Relaxed structures: Pnma BaI2(001) on P-31m SrSb2O6(11-20)

1 cell of BaI2(001) on 1 of SrSb2O6(11-20), with [010] along [0001]; the film is strained by +2.9% and +1.2% in the plane and −1.6% along its normal. The learned potential PET-MAD placed the film on the substrate, for up to three pairs of terminations. DFT then relaxed up to 6 Å on each side of the interface, with the rest of the substrate held and the rest of the film rigid, and the same atoms of each slab alone.

The interface (8 Ba, 16 I, 42 O, 14 Sb and 7 Sr atoms), relaxed in r2SCAN+rVV10:
87
Lattice="5.3474 0 0 0 9.1558 0 0 0 53.76" pbc="T T F"
O 1.588 1.703 7.418
O 1.588 7.448 7.415
O 1.15 4.577 8
Sr 0.118 9.154 8.431
Sb 2.303 3.039 8.482
Sb 2.304 6.115 8.48
O 3.579 4.576 8.746
O 3.697 1.841 9.408
O 3.698 7.312 9.407
O 1.461 2.849 10.242
O 1.457 6.308 10.237
O 1.571 -0.001 10.449
Sr 5.216 4.577 11.004
Sb 2.681 1.53 11.105
Sb 2.68 7.623 11.104
O 3.814 9.153 11.707
O 3.788 2.849 12.105
O 3.786 6.303 12.104
O 1.566 1.726 12.759
O 1.566 7.43 12.759
O 1.566 4.578 13.104
Sr 0 0 13.755
Sb 2.674 3.052 13.755
Sb 2.674 6.104 13.755
O 3.781 4.578 14.405
O 3.781 1.726 14.751
O 3.781 7.43 14.751
O 1.566 2.852 15.402
O 1.566 6.303 15.402
O 1.566 0 15.747
Sb 2.674 1.526 16.398
Sr 0 4.578 16.398
Sb 2.674 7.63 16.398
O 3.781 0 17.049
O 3.781 2.852 17.394
O 3.781 6.303 17.394
O 1.566 1.726 18.045
O 1.566 7.43 18.045
O 1.566 4.578 18.39
Sr 0 0 19.041
Sb 2.674 3.052 19.041
Sb 2.674 6.104 19.041
O 3.781 4.578 19.692
O 3.733 1.7 20.043
O 3.741 7.481 20.007
O 1.53 2.845 20.667
O 1.575 6.303 20.699
O 1.507 0.017 21.092
Sb 2.631 1.558 21.709
Sr 0.072 4.537 21.724
Sb 2.657 7.666 21.658
O 3.749 0.02 22.343
O 3.74 2.931 22.586
O 3.9 6.362 22.561
O 1.568 1.775 23.392
O 1.628 7.345 23.352
O 1.682 4.564 23.842
Sb 2.908 6.05 24.2
Sb 2.886 2.972 24.393
Sr 5.258 9.113 24.359
O 4.021 4.56 24.889
O 3.894 1.636 25.172
O 3.57 7.198 25.518
I 1.601 3.211 27.013
Ba 4.423 5.592 27.464
I 4.766 9.111 27.932
I 1.838 6.465 29.475
Ba 2.076 0.799 29.972
I 4.58 3.386 30.47
I 4.499 7.896 32.231
Ba 1.83 5.389 32.744
I 1.827 1.792 33.26
I 4.504 4.341 34.712
Ba 4.501 0.741 35.223
I 1.83 7.391 35.739
I 1.834 2.811 37.494
Ba 4.503 5.315 38.011
I 4.506 8.915 38.52
I 1.829 6.367 39.973
Ba 1.832 0.808 40.488
I 4.503 3.315 41
I 4.493 7.92 42.695
Ba 1.815 5.483 43.447
I 1.814 1.974 43.718
Ba 4.488 0.772 45.446
I 4.492 4.412 45.523
I 1.815 7.872 46.311

The strained slab of Pnma BaI2(001) alone (8 Ba and 16 I atoms), relaxed in r2SCAN+rVV10:
24
Lattice="5.3474 0 0 0 9.1558 0 0 0 33.6" pbc="T T F"
I 1.785 3.272 7.106
I 4.455 8.97 7.889
Ba 4.456 5.32 7.973
I 1.783 6.519 9.699
Ba 1.785 0.872 9.97
I 4.457 3.305 10.731
I 4.466 7.864 12.414
Ba 1.797 5.356 12.928
I 1.793 1.759 13.444
I 4.47 4.309 14.896
Ba 4.467 0.709 15.407
I 1.796 7.358 15.923
I 1.8 2.778 17.678
Ba 4.469 5.282 18.195
I 4.473 8.883 18.703
I 1.796 6.334 20.157
Ba 1.799 0.775 20.671
I 4.469 3.282 21.184
I 4.46 7.887 22.879
Ba 1.781 5.45 23.63
I 1.781 1.941 23.902
Ba 4.455 0.74 25.63
I 4.458 4.379 25.707
I 1.782 7.839 26.494
